Relaxed structures from a DFT study of these cases:
- MoOCl4 adsorbed on 4H-SiC(0001), with one OH on each top Si atom
- the reaction O-H* + MoOCl4 → O-MoOCl3* + HCl on 4H-SiC(0001), with one OH on each top Si atom
- the reaction O-H* + MoOCl4 → O-MoCl4(OH)* on 4H-SiC(0001), with one OH on each top Si atom

They can include metastable forms and reference structures, such as a clean host or a free molecule. Learned potentials proposed many of the starting structures, and made any amorphous part.

A slab (C48H24O12Si48), relaxed in r2SCAN+rVV10 with the first 36 atoms held:
132
Lattice="10.6518 0 0 -5.3259 9.2248 0 0 0 30" pbc="T T F"
H 0 0 6
H 5.326 0 6
H 2.663 1.538 6
H 7.989 1.538 6
H 0 3.075 6
H 5.326 3.075 6
H -2.663 4.613 6
H 2.663 4.613 6
H 0 6.15 6
H 5.326 6.15 6
H -2.663 7.688 6
H 2.663 7.688 6
C 0 0 7.098
C 5.326 0 7.098
C 2.663 1.537 7.098
C 7.989 1.537 7.098
C 0 3.075 7.098
C 5.326 3.075 7.098
C -2.663 4.612 7.098
C 2.663 4.612 7.098
C 0 6.15 7.098
C 5.326 6.15 7.098
C -2.663 7.687 7.098
C 2.663 7.687 7.098
Si 3.551 0 7.729
Si 8.876 0 7.729
Si 0.888 1.537 7.729
Si 6.214 1.537 7.729
Si -1.775 3.075 7.729
Si 3.551 3.075 7.729
Si 0.888 4.612 7.729
Si 6.214 4.612 7.729
Si -1.775 6.15 7.729
Si 3.551 6.15 7.729
Si -4.438 7.687 7.729
Si 0.888 7.687 7.729
C 0.886 1.538 9.616
C 6.212 1.538 9.616
C -1.776 3.074 9.617
C 3.55 3.076 9.613
C 0.887 4.613 9.619
C 6.215 4.615 9.618
C -1.772 6.148 9.616
C 3.552 6.15 9.618
C -4.437 7.688 9.617
C 0.889 7.686 9.621
C -1.774 9.224 9.616
C 3.55 9.223 9.616
Si 10.651 0 10.246
Si 2.662 1.538 10.24
Si 7.988 1.535 10.242
Si -0.001 3.075 10.249
Si 5.324 3.078 10.24
Si -2.659 4.613 10.246
Si 2.662 4.612 10.246
Si -2.66 7.684 10.245
Si 0 9.223 10.245
Si 0 6.149 10.252
Si 5.327 6.154 10.25
Si 2.666 7.685 10.251
C 0 0.002 12.124
C 5.326 0 12.131
C 2.663 1.537 12.115
C 7.987 1.534 12.126
C -0.002 3.076 12.134
C 5.322 3.082 12.12
C -2.658 4.612 12.132
C 2.661 4.611 12.128
C 0 6.149 12.142
C 5.326 6.158 12.136
C -2.659 7.68 12.124
C 2.669 7.683 12.139
Si 7.095 3.078 12.741
Si -0.885 1.533 12.763
Si 4.434 1.543 12.75
Si 1.775 3.069 12.762
Si -0.885 4.61 12.784
Si 4.435 4.622 12.761
Si -3.55 6.148 12.767
Si 1.777 6.145 12.773
Si -0.889 7.689 12.771
Si 4.447 7.701 12.79
Si -3.548 9.22 12.752
Si 1.776 9.216 12.756
C 4.442 1.552 14.634
C 1.772 3.059 14.647
C 7.092 3.076 14.629
C -3.536 9.214 14.609
C 9.755 1.537 14.654
C -0.883 4.614 14.697
C 4.435 4.631 14.651
C -3.546 6.143 14.66
C 1.782 6.138 14.666
C -0.878 7.698 14.674
C 4.455 7.714 14.69
C 1.783 9.211 14.663
Si 7.986 1.539 15.146
Si 5.331 0.025 15.25
Si 2.67 1.51 15.249
Si 5.313 3.095 15.246
Si 0.001 3.058 15.289
Si 2.665 4.586 15.264
Si 7.985 4.608 15.267
Si 0.016 6.161 15.284
Si 5.332 6.172 15.274
Si -2.661 7.697 15.26
Si 2.689 7.667 15.284
Si 0.052 0.031 15.373
O 0.265 0.226 16.934
O 5.506 0.182 16.908
O 2.746 1.407 16.894
O 7.781 1.601 16.934
O -0.011 2.967 16.93
O 5.372 3.119 16.896
O 2.767 4.499 16.913
O 7.959 4.479 16.926
O 0.151 6.22 16.929
O 5.44 6.177 16.923
O 2.747 7.626 16.93
O -2.566 7.67 16.907
H 1.913 0.964 17.198
H 6.915 1.139 17.177
H 0.038 2.011 17.196
H 7.768 2.541 17.25
H 4.692 0.509 17.329
H 4.571 3.5 17.292
H 1.987 4.115 17.341
H 7.181 4.897 17.328
H 1.959 7.233 17.336
H -3.407 7.909 17.333
H -0.673 6.396 17.404
H 4.697 6.61 17.369

A slab (C48Cl3H23MoO13Si48), relaxed in r2SCAN+rVV10 with the first 36 atoms held:
136
Lattice="10.6518 0 0 -5.3259 9.2248 0 0 0 30" pbc="T T F"
H 0 0 6
H 5.326 0 6
H 2.663 1.538 6
H 7.989 1.538 6
H 0 3.075 6
H 5.326 3.075 6
H -2.663 4.613 6
H 2.663 4.613 6
H 0 6.15 6
H 5.326 6.15 6
H -2.663 7.688 6
H 2.663 7.688 6
C 0 0 7.098
C 5.326 0 7.098
C 2.663 1.537 7.098
C 7.989 1.537 7.098
C 0 3.075 7.098
C 5.326 3.075 7.098
C -2.663 4.612 7.098
C 2.663 4.612 7.098
C 0 6.15 7.098
C 5.326 6.15 7.098
C -2.663 7.687 7.098
C 2.663 7.687 7.098
Si 3.551 0 7.729
Si 8.876 0 7.729
Si 0.888 1.537 7.729
Si 6.214 1.537 7.729
Si -1.775 3.075 7.729
Si 3.551 3.075 7.729
Si 0.888 4.612 7.729
Si 6.214 4.612 7.729
Si -1.775 6.15 7.729
Si 3.551 6.15 7.729
Si -4.438 7.687 7.729
Si 0.888 7.687 7.729
C 3.551 0 9.615
C 8.879 0 9.62
C 0.886 1.535 9.62
C 6.217 1.538 9.615
C -1.775 3.076 9.616
C 3.549 3.072 9.615
C 0.886 4.609 9.616
C 6.212 4.615 9.617
C 3.552 6.15 9.615
C -1.776 6.153 9.617
C -4.439 7.689 9.621
C 0.891 7.685 9.617
Si 5.328 0 10.238
Si 2.66 1.534 10.248
Si 7.993 1.539 10.247
Si -0.002 3.071 10.249
Si 5.325 3.075 10.239
Si -2.663 4.615 10.243
Si 2.663 4.612 10.241
Si 0 6.148 10.242
Si 2.669 7.687 10.248
Si 5.325 6.153 10.251
Si -2.664 7.691 10.25
Si -5.326 9.224 10.257
C 2.658 1.534 12.133
C 7.995 1.54 12.132
C -0.003 3.068 12.135
C 5.324 3.074 12.116
C -2.663 4.616 12.123
C 2.663 4.614 12.118
C 0 6.145 12.121
C 5.325 6.154 12.14
C -2.664 7.693 12.138
C 2.672 7.687 12.133
C 0.003 9.223 12.114
C -5.326 9.223 12.152
Si 4.439 1.534 12.748
Si 1.771 0.002 12.792
Si 7.102 0 12.751
Si 9.766 1.531 12.789
Si 1.776 3.08 12.756
Si 7.097 3.08 12.751
Si -0.889 4.608 12.761
Si 4.436 4.61 12.755
Si -3.549 6.151 12.764
Si 1.775 6.151 12.755
Si -0.881 7.686 12.751
Si 4.442 7.691 12.798
C 7.101 0.001 14.628
C 4.442 1.53 14.629
C 1.781 3.089 14.635
C 7.093 3.089 14.632
C 4.438 4.606 14.64
C 1.778 6.156 14.637
C -0.871 7.681 14.632
C 1.778 0.005 14.712
C 9.761 1.529 14.708
C -0.888 4.603 14.655
C -3.543 6.152 14.652
C 4.448 7.689 14.722
Si 7.954 1.543 15.245
Si 5.324 3.065 15.249
Si 0.002 9.217 15.237
Si 2.683 1.565 15.257
Si 0.021 3.076 15.264
Si -2.659 4.612 15.255
Si 2.674 4.63 15.251
Si 0.014 6.14 15.251
Si 5.343 6.124 15.274
Si -2.636 7.671 15.263
Si 2.653 7.697 15.273
Si 0.007 0.003 15.37
O 7.793 1.528 16.876
O 2.796 1.694 16.897
O 5.373 2.997 16.899
O 0.235 3.07 16.9
O -2.587 4.565 16.912
O 2.796 4.689 16.897
O 5.506 6.017 16.904
O 0.144 6.092 16.898
O -2.557 7.522 16.89
O 2.675 7.726 16.91
O -0.045 9.126 16.89
O 0.061 0.057 17.065
H 5.639 0.69 17.323
H 2.026 2.138 17.286
H 7.608 2.388 17.275
H 4.494 2.898 17.298
H 1.992 5.005 17.335
H 7.31 5.013 17.329
H -0.678 5.856 17.349
H 1.816 7.862 17.332
H -1.959 8.15 17.32
H 4.694 5.812 17.389
H -0.505 2.837 17.48
O 4.558 7.522 18.916
Mo 5.279 9.009 18.944
Cl 9.375 1.711 19.238
Cl -3.142 9.062 19.281
Cl 5.14 8.972 21.297

A slab (C48Cl3H23MoO13Si48), relaxed in r2SCAN+rVV10 with the first 36 atoms held:
136
Lattice="10.6518 0 0 -5.3259 9.2248 0 0 0 30" pbc="T T F"
H 0 0 6
H 5.326 0 6
H 2.663 1.538 6
H 7.989 1.538 6
H 0 3.075 6
H 5.326 3.075 6
H -2.663 4.613 6
H 2.663 4.613 6
H 0 6.15 6
H 5.326 6.15 6
H -2.663 7.688 6
H 2.663 7.688 6
C 0 0 7.098
C 5.326 0 7.098
C 2.663 1.537 7.098
C 7.989 1.537 7.098
C 0 3.075 7.098
C 5.326 3.075 7.098
C -2.663 4.612 7.098
C 2.663 4.612 7.098
C 0 6.15 7.098
C 5.326 6.15 7.098
C -2.663 7.687 7.098
C 2.663 7.687 7.098
Si 3.551 0 7.729
Si 8.876 0 7.729
Si 0.888 1.537 7.729
Si 6.214 1.537 7.729
Si -1.775 3.075 7.729
Si 3.551 3.075 7.729
Si 0.888 4.612 7.729
Si 6.214 4.612 7.729
Si -1.775 6.15 7.729
Si 3.551 6.15 7.729
Si -4.438 7.687 7.729
Si 0.888 7.687 7.729
C 3.55 0 9.617
C 8.877 0 9.617
C 0.888 1.537 9.617
C 6.213 1.537 9.615
C -1.774 3.076 9.616
C 3.55 3.075 9.62
C 0.889 4.613 9.616
C 6.215 4.611 9.616
C 3.552 6.149 9.617
C -1.775 6.151 9.619
C -4.438 7.686 9.617
C 0.888 7.687 9.615
Si 0.001 -0.001 10.246
Si 5.326 -0.001 10.244
Si 2.662 1.536 10.249
Si 7.988 1.54 10.242
Si 0.002 3.076 10.245
Si 5.327 3.074 10.247
Si -2.663 4.613 10.248
Si 2.663 4.613 10.249
Si 0.001 6.149 10.247
Si 5.328 6.147 10.245
Si -2.664 7.69 10.249
Si 2.662 7.687 10.242
C 2.66 1.536 12.134
C 7.988 1.541 12.123
C 0.004 3.077 12.126
C 5.328 3.073 12.129
C -2.662 4.614 12.132
C 2.664 4.615 12.134
C 0.002 6.148 12.13
C 5.329 6.144 12.127
C -2.666 7.692 12.133
C 2.662 7.687 12.124
C 0 9.223 12.125
C 5.326 9.223 12.131
Si 4.438 7.677 12.749
Si 1.773 0.002 12.778
Si 7.102 0.003 12.754
Si -0.889 1.543 12.75
Si 4.438 1.535 12.763
Si 1.778 3.077 12.771
Si 7.102 3.077 12.768
Si -0.886 4.612 12.767
Si 4.44 4.607 12.767
Si -3.548 6.153 12.77
Si 1.776 6.153 12.769
Si -0.889 7.684 12.763
C 7.108 0.006 14.643
C -0.888 1.547 14.635
C 4.44 1.529 14.643
C -0.889 7.679 14.644
C 4.441 7.665 14.637
C 1.762 0.005 14.694
C 1.786 3.079 14.661
C 7.11 3.078 14.667
C -0.879 4.61 14.656
C 4.448 4.599 14.657
C -3.542 6.157 14.661
C 1.785 6.16 14.67
Si 2.679 7.702 15.244
Si 5.292 9.219 15.213
Si 2.679 1.545 15.29
Si 8.002 1.54 15.253
Si 0.018 3.077 15.268
Si 5.338 3.054 15.273
Si -2.645 4.621 15.275
Si 2.682 4.615 15.278
Si 0.01 6.149 15.271
Si 5.344 6.128 15.265
Si -2.65 7.691 15.292
Si 0.004 9.214 15.25
O 5.081 9.201 16.849
O 8.137 1.497 16.919
O 2.888 1.562 16.915
O 5.471 2.992 16.913
O 0.178 3.06 16.9
O -2.514 4.639 16.917
O 2.83 4.66 16.916
O 0.155 6.142 16.912
O 5.477 6.096 16.904
O -2.455 7.703 16.921
O 2.802 7.788 16.927
O 0.139 9.171 16.881
H 7.319 1.714 17.398
H 4.668 2.689 17.364
H -0.617 3.074 17.449
H 1.998 4.638 17.407
H 7.324 4.873 17.385
H 4.692 5.806 17.391
H -0.682 6.09 17.394
H 1.941 7.76 17.387
H -0.677 8.956 17.354
H 2.163 1.386 17.54
H -3.152 7.993 17.541
Mo 4.164 9.082 18.45
Cl 1.279 0.019 19.174
O 4.378 7.598 19.151
Cl 1.974 9.112 19.355
Cl -1.062 1.843 19.649
